Relaxed structures: Fm-3m Li2O(111) on P63/mmc MoTe2(0001)

4 cells of Li2O(111) on 3 of MoTe2(0001), with [1-10] along [1-100]; the film is strained by −4.9% and −4.9% in the plane and +2.6% along its normal. The learned potential PET-MAD placed the film on the substrate, for up to three pairs of terminations. DFT then relaxed up to 6 Å on each side of the interface, with the rest of the substrate held and the rest of the film rigid, and the same atoms of each slab alone.

The interface (56 Li, 12 Mo, 28 O and 24 Te atoms), relaxed in r2SCAN+rVV10:
120
Lattice="0 6.1415 0 -5.3187 -3.0708 0 0 0 60.48" pbc="T T F"
Te -3.551 -2.047 7.63
Te -1.778 1.024 7.63
Te -0.005 4.094 7.63
Mo -1.78 -1.023 9.42
Mo -3.553 2.048 9.42
Mo -0.007 2.048 9.42
Te -3.552 -2.047 11.213
Te -1.779 1.024 11.213
Te -0.006 4.094 11.213
Te -1.773 -1.024 14.691
Te -3.546 2.047 14.691
Te 0 2.047 14.691
Mo -3.546 -2.047 16.487
Mo -1.773 1.024 16.487
Mo 0 4.094 16.487
Te -1.773 -1.024 18.282
Te -3.546 2.047 18.282
Te 0 2.047 18.282
Te -3.546 -2.047 21.811
Te -1.773 1.024 21.811
Te 0 4.094 21.811
Mo -1.773 -1.024 23.606
Mo -3.546 2.047 23.606
Mo 0 2.047 23.606
Te -3.546 -2.047 25.402
Te -1.773 1.024 25.402
Te 0 4.094 25.402
Te -5.291 -1.038 28.861
Te -3.515 2.033 28.851
Te -1.743 5.106 28.857
Mo -5.285 1.016 30.647
Mo -3.514 4.074 30.646
Mo -1.752 1.011 30.651
Te -5.287 -1.036 32.43
Te -1.744 5.1 32.44
Te -3.519 2.036 32.451
Li -5.215 -0.788 35.385
Li -2.557 0.75 35.385
Li -5.214 2.284 35.386
Li -2.553 3.822 35.383
O -4.326 -2.323 36.064
O -1.668 -0.784 36.082
O -4.329 0.747 36.065
O -1.67 2.285 36.064
Li -3.441 -0.787 36.745
Li -0.782 0.75 36.744
Li -3.441 2.284 36.741
Li -0.783 3.82 36.745
Li -4.328 -2.322 38.091
Li -1.668 -0.786 38.091
Li -4.329 0.749 38.091
Li -1.669 2.285 38.092
O -3.442 -0.787 38.774
O -0.782 0.75 38.774
O -3.442 2.284 38.772
O -0.782 3.819 38.774
Li -5.215 -0.787 39.455
Li -2.555 0.748 39.454
Li -5.215 2.284 39.454
Li -2.555 3.82 39.454
Li -3.442 -0.787 40.795
Li -0.783 0.749 40.795
Li -3.442 2.284 40.795
Li -0.783 3.82 40.795
O -5.215 -0.786 41.48
O -2.555 0.749 41.48
O -5.215 2.284 41.48
O -2.555 3.82 41.48
Li -4.328 -2.322 42.162
Li -1.669 -0.786 42.162
Li -4.328 0.749 42.162
Li -1.669 2.284 42.162
Li -5.215 -0.787 43.5
Li -2.556 0.749 43.5
Li -5.215 2.284 43.5
Li -2.556 3.82 43.5
O -4.328 -2.322 44.184
O -1.669 -0.786 44.184
O -4.328 0.749 44.184
O -1.669 2.284 44.184
Li -3.442 -0.787 44.866
Li -0.782 0.749 44.866
Li -3.442 2.284 44.866
Li -0.782 3.82 44.866
Li -4.329 -2.322 46.204
Li -1.669 -0.787 46.204
Li -4.329 0.749 46.204
Li -1.669 2.284 46.204
O -3.442 -0.786 46.888
O -0.783 0.749 46.888
O -3.442 2.284 46.888
O -0.783 3.82 46.888
Li -5.214 -0.787 47.57
Li -2.555 0.749 47.57
Li -5.214 2.284 47.57
Li -2.555 3.82 47.57
Li -3.442 -0.789 48.889
Li -0.783 0.747 48.889
Li -3.442 2.282 48.889
Li -0.783 3.817 48.889
O -5.211 -0.788 49.556
O -2.552 0.747 49.556
O -5.211 2.282 49.556
O -2.552 3.818 49.556
Li -4.328 -2.325 50.241
Li -1.669 -0.789 50.241
Li -4.328 0.746 50.241
Li -1.669 2.281 50.241
Li -5.213 -0.789 51.568
Li -2.554 0.746 51.568
Li -5.213 2.282 51.568
Li -2.554 3.817 51.568
O -4.327 -2.324 52.249
O -1.667 -0.788 52.249
O -4.327 0.747 52.249
O -1.667 2.282 52.249
Li -3.441 -0.79 52.916
Li -0.782 0.745 52.916
Li -3.441 2.28 52.916
Li -0.782 3.816 52.916

The strained slab of Fm-3m Li2O(111) alone (56 Li and 28 O atoms), relaxed in r2SCAN+rVV10:
84
Lattice="0 6.1415 0 -5.3187 -3.0708 0 0 0 30.72" pbc="T T F"
Li -5.218 -0.789 6.591
Li -2.558 0.747 6.591
Li -5.218 2.282 6.591
Li -2.558 3.818 6.591
O -4.331 -2.324 7.257
O -1.672 -0.788 7.257
O -4.331 0.747 7.257
O -1.672 2.282 7.257
Li -3.444 -0.788 7.942
Li -0.785 0.747 7.942
Li -3.444 2.282 7.942
Li -0.785 3.818 7.942
Li -4.331 -2.324 9.28
Li -1.672 -0.788 9.28
Li -4.331 0.747 9.28
Li -1.672 2.283 9.28
O -3.445 -0.788 9.961
O -0.785 0.747 9.961
O -3.445 2.283 9.961
O -0.785 3.818 9.961
Li -5.218 -0.788 10.644
Li -2.558 0.747 10.644
Li -5.218 2.283 10.644
Li -2.558 3.818 10.644
Li -3.445 -0.788 11.973
Li -0.786 0.747 11.973
Li -3.445 2.283 11.973
Li -0.786 3.818 11.973
O -5.218 -0.788 12.657
O -2.558 0.748 12.657
O -5.218 2.283 12.657
O -2.558 3.818 12.657
Li -4.33 -2.323 13.339
Li -1.671 -0.788 13.339
Li -4.33 0.747 13.339
Li -1.671 2.283 13.339
Li -5.218 -0.788 14.677
Li -2.558 0.747 14.677
Li -5.218 2.283 14.677
Li -2.558 3.818 14.677
O -4.331 -2.323 15.361
O -1.672 -0.788 15.361
O -4.331 0.748 15.361
O -1.672 2.283 15.361
Li -3.444 -0.788 16.043
Li -0.785 0.747 16.043
Li -3.444 2.283 16.043
Li -0.785 3.818 16.043
Li -4.331 -2.324 17.381
Li -1.672 -0.788 17.381
Li -4.331 0.747 17.381
Li -1.672 2.283 17.381
O -3.445 -0.788 18.066
O -0.785 0.748 18.066
O -3.445 2.283 18.066
O -0.785 3.818 18.066
Li -5.217 -0.788 18.747
Li -2.558 0.747 18.747
Li -5.217 2.283 18.747
Li -2.558 3.818 18.747
Li -3.445 -0.79 20.066
Li -0.785 0.745 20.066
Li -3.445 2.28 20.066
Li -0.785 3.816 20.066
O -5.214 -0.79 20.733
O -2.554 0.745 20.733
O -5.214 2.281 20.733
O -2.554 3.816 20.733
Li -4.33 -2.326 21.418
Li -1.671 -0.791 21.418
Li -4.33 0.744 21.418
Li -1.671 2.28 21.418
Li -5.216 -0.791 22.745
Li -2.557 0.745 22.745
Li -5.216 2.28 22.745
Li -2.557 3.816 22.745
O -4.329 -2.325 23.426
O -1.67 -0.79 23.426
O -4.329 0.745 23.426
O -1.67 2.281 23.426
Li -3.444 -0.792 24.093
Li -0.784 0.744 24.093
Li -3.444 2.279 24.093
Li -0.784 3.814 24.093
